Relaxed structures: Pnma MoO3(100) on R-3m KSmS2(10-14)

5 cells of MoO3(100) on 2 of KSmS2(10-14), with [02-1] along [1-210]; the film is strained by +2.3% and −2.7% in the plane and +0.1% along its normal. The learned potential PET-MAD placed the film on the substrate, for up to three pairs of terminations. DFT then relaxed up to 6 Å on each side of the interface, with the rest of the substrate held and the rest of the film rigid, and the same atoms of each slab alone.

The interface (14 K, 30 Mo, 90 O, 28 S and 14 Sm atoms), relaxed in r2SCAN+rVV10:
176
Lattice="8.2287 0 0 0 8.6984 0 0 0 53.76" pbc="T T F"
K 0.004 5.795 6.797
K 4.119 5.795 6.797
S 2.059 8.332 6.774
S 6.173 8.332 6.774
Sm 0 1.358 7.146
Sm 4.115 1.358 7.146
S 2.057 3.274 7.121
S 6.171 3.274 7.121
S -0.001 1.486 9.778
S 4.114 1.486 9.778
Sm 2.057 3.388 9.861
Sm 6.171 3.388 9.861
K 2.057 7.685 9.851
K 6.171 7.685 9.851
S 4.113 5.24 10.042
S 8.227 5.24 10.042
S 2.057 3.343 12.624
S 6.171 3.343 12.624
K 0 0.914 12.79
K 4.114 0.914 12.79
Sm 0 5.263 12.79
Sm 4.114 5.263 12.79
S 2.057 7.184 12.956
S 6.171 7.184 12.956
S 0 5.289 15.609
S 4.114 5.289 15.609
K 2.057 2.86 15.775
K 6.171 2.86 15.775
Sm 2.057 7.209 15.775
Sm 6.171 7.209 15.775
S 0 0.431 15.941
S 4.114 0.431 15.941
S 2.057 7.235 18.594
S 6.171 7.235 18.594
Sm 0 0.457 18.76
Sm 4.114 0.457 18.76
K 0 4.806 18.76
K 4.114 4.806 18.76
S 2.057 2.377 18.925
S 6.171 2.377 18.925
S 0.006 0.444 21.579
S 4.114 0.448 21.582
Sm 2.057 2.355 21.744
K 2.064 6.727 21.711
K 6.168 6.732 21.741
Sm 6.174 2.347 21.751
S 4.123 4.266 21.892
S 8.221 4.279 21.864
S 2.061 2.445 24.505
S 6.203 2.397 24.524
Sm 8.198 4.352 24.645
Sm 4.119 4.317 24.671
S 2.022 6.139 24.707
S 6.119 6.155 24.776
K 8.215 8.665 24.998
K 4.125 8.643 25.059
O 4.491 3.456 27.058
O 8.002 4.887 27.084
O 6.284 8.552 27.103
O 1.182 1.389 27.163
O 3.269 6.886 27.187
Mo 1.274 1.643 28.824
Mo 4.556 3.438 28.761
Mo 7.879 5.13 28.767
Mo 2.962 6.897 28.841
Mo 6.213 8.661 28.783
O 5.454 1.568 28.934
O 7.118 6.72 28.879
O 0.528 3.236 29.015
O 2.18 8.477 29.049
O 3.83 5.021 29.084
O 3.028 2.371 29.263
O 6.308 4.095 29.26
O 1.38 5.835 29.26
O 7.935 0.597 29.354
O 4.71 7.617 29.375
O 1.396 1.464 31.128
O 4.683 3.214 31.126
O 7.968 4.953 31.089
O 3.038 6.686 31.141
O 6.334 8.432 31.154
O 3.901 0.559 31.426
O 7.191 2.295 31.423
O 2.242 4.029 31.417
O 5.55 5.769 31.42
O 0.603 7.499 31.422
Mo 8.091 0.379 31.663
Mo 3.157 2.132 31.663
Mo 6.439 3.865 31.66
Mo 1.5 5.605 31.661
Mo 4.809 7.345 31.663
O 8.025 0.51 33.325
O 3.087 2.249 33.325
O 6.379 3.989 33.325
O 1.442 5.729 33.325
O 4.733 7.468 33.325
O 5.562 1.389 33.941
O 0.625 3.129 33.941
O 3.916 4.869 33.941
O 7.207 6.608 33.941
O 2.27 8.348 33.941
Mo 5.622 1.262 35.606
Mo 0.685 3.001 35.606
Mo 3.977 4.741 35.606
Mo 7.268 6.481 35.606
Mo 2.331 8.22 35.606
O 1.4 1.417 35.841
O 4.691 3.156 35.841
O 7.983 4.896 35.841
O 3.045 6.636 35.841
O 6.337 8.375 35.841
O 3.845 0.629 36.12
O 7.136 2.368 36.12
O 2.199 4.108 36.12
O 5.491 5.848 36.12
O 0.553 7.587 36.12
O 5.493 1.49 37.962
O 0.556 3.23 37.962
O 3.847 4.97 37.962
O 7.139 6.709 37.962
O 2.201 8.449 37.962
O 7.934 0.695 38.241
O 2.997 2.435 38.241
O 6.288 4.175 38.241
O 1.351 5.915 38.241
O 4.643 7.654 38.241
Mo 3.72 0.855 38.478
Mo 7.012 2.594 38.478
Mo 2.075 4.334 38.478
Mo 5.366 6.074 38.478
Mo 0.429 7.813 38.478
O 3.785 0.726 40.144
O 7.077 2.466 40.144
O 2.14 4.206 40.144
O 5.431 5.945 40.144
O 0.494 7.685 40.144
O 1.322 1.602 40.75
O 4.614 3.342 40.75
O 7.905 5.081 40.75
O 2.968 6.821 40.75
O 6.259 8.561 40.75
Mo 1.258 1.724 42.416
Mo 4.549 3.463 42.416
Mo 7.841 5.203 42.416
Mo 2.903 6.942 42.416
Mo 6.195 8.682 42.416
O 5.448 1.549 42.66
O 0.511 3.289 42.66
O 3.803 5.029 42.66
O 7.094 6.768 42.66
O 2.157 8.508 42.66
O 7.955 0.627 42.929
O 3.017 2.367 42.929
O 6.309 4.106 42.929
O 1.372 5.846 42.929
O 4.663 7.586 42.929
O 1.365 1.507 44.785
O 4.656 3.246 44.785
O 7.948 4.986 44.785
O 3.011 6.726 44.785
O 6.302 8.465 44.785
O 3.87 0.572 45.074
O 7.162 2.312 45.074
O 2.225 4.051 45.074
O 5.516 5.791 45.074
O 0.579 7.531 45.074
Mo 8.074 0.409 45.311
Mo 3.137 2.148 45.311
Mo 6.429 3.888 45.311
Mo 1.491 5.628 45.311
Mo 4.783 7.368 45.311
O 8.009 0.537 46.969
O 3.072 2.277 46.969
O 6.363 4.017 46.969
O 1.426 5.756 46.969
O 4.717 7.496 46.969

The strained slab of Pnma MoO3(100) alone (30 Mo and 90 O atoms), relaxed in r2SCAN+rVV10:
120
Lattice="8.2287 0 0 0 8.6984 0 0 0 33.6" pbc="T T F"
O 1.341 1.569 6.939
O 4.634 3.308 6.94
O 7.926 5.045 6.94
O 2.988 6.787 6.94
O 6.279 8.527 6.94
Mo 1.277 1.696 8.599
Mo 4.569 3.436 8.599
Mo 7.86 5.176 8.599
Mo 2.923 6.916 8.599
Mo 6.215 8.655 8.599
O 5.477 1.532 8.839
O 0.539 3.272 8.838
O 3.832 5.013 8.838
O 7.123 6.752 8.841
O 2.183 8.491 8.84
O 7.983 0.599 9.114
O 3.045 2.34 9.115
O 6.337 4.08 9.115
O 1.399 5.821 9.115
O 4.692 7.558 9.114
O 1.397 1.461 10.971
O 4.689 3.202 10.971
O 7.981 4.94 10.971
O 3.043 6.68 10.971
O 6.335 8.418 10.97
O 3.907 0.529 11.24
O 7.201 2.27 11.24
O 2.261 4.008 11.239
O 5.553 5.748 11.239
O 0.615 7.487 11.238
Mo 8.104 0.359 11.485
Mo 3.167 2.099 11.485
Mo 6.458 3.839 11.485
Mo 1.521 5.578 11.485
Mo 4.812 7.318 11.485
O 8.04 0.487 13.148
O 3.103 2.227 13.148
O 6.395 3.966 13.148
O 1.457 5.706 13.148
O 4.749 7.446 13.148
O 5.577 1.367 13.764
O 0.64 3.106 13.764
O 3.932 4.846 13.764
O 7.223 6.586 13.764
O 2.286 8.325 13.764
Mo 5.638 1.239 15.429
Mo 0.701 2.978 15.429
Mo 3.992 4.718 15.429
Mo 7.284 6.458 15.429
Mo 2.346 8.197 15.429
O 1.415 1.394 15.664
O 4.707 3.134 15.664
O 7.998 4.873 15.664
O 3.061 6.613 15.664
O 6.352 8.353 15.664
O 3.861 0.606 15.943
O 7.152 2.346 15.943
O 2.215 4.085 15.943
O 5.506 5.825 15.943
O 0.569 7.565 15.943
O 5.508 1.467 17.785
O 0.571 3.207 17.785
O 3.863 4.947 17.785
O 7.154 6.686 17.785
O 2.217 8.426 17.785
O 7.95 0.673 18.064
O 3.013 2.412 18.064
O 6.304 4.152 18.064
O 1.367 5.892 18.064
O 4.658 7.631 18.064
Mo 3.736 0.832 18.301
Mo 7.027 2.572 18.301
Mo 2.09 4.311 18.301
Mo 5.382 6.051 18.301
Mo 0.444 7.791 18.301
O 3.801 0.704 19.967
O 7.093 2.443 19.967
O 2.155 4.183 19.967
O 5.447 5.923 19.967
O 0.51 7.662 19.967
O 1.338 1.579 20.574
O 4.629 3.319 20.574
O 7.921 5.059 20.574
O 2.983 6.798 20.574
O 6.275 8.538 20.574
Mo 1.273 1.701 22.239
Mo 4.565 3.44 22.239
Mo 7.856 5.18 22.239
Mo 2.919 6.92 22.239
Mo 6.21 8.659 22.239
O 5.464 1.527 22.483
O 0.527 3.266 22.483
O 3.818 5.006 22.483
O 7.11 6.746 22.483
O 2.172 8.485 22.483
O 7.97 0.604 22.752
O 3.033 2.344 22.752
O 6.324 4.084 22.752
O 1.387 5.823 22.752
O 4.679 7.563 22.752
O 1.38 1.484 24.608
O 4.672 3.224 24.608
O 7.963 4.963 24.608
O 3.026 6.703 24.608
O 6.318 8.443 24.608
O 3.886 0.55 24.898
O 7.178 2.289 24.898
O 2.24 4.029 24.898
O 5.532 5.769 24.898
O 0.595 7.508 24.898
Mo 8.09 0.386 25.134
Mo 3.153 2.126 25.134
Mo 6.444 3.866 25.134
Mo 1.507 5.605 25.134
Mo 4.798 7.345 25.134
O 8.024 0.515 26.793
O 3.087 2.254 26.793
O 6.379 3.994 26.793
O 1.442 5.734 26.793
O 4.733 7.473 26.793
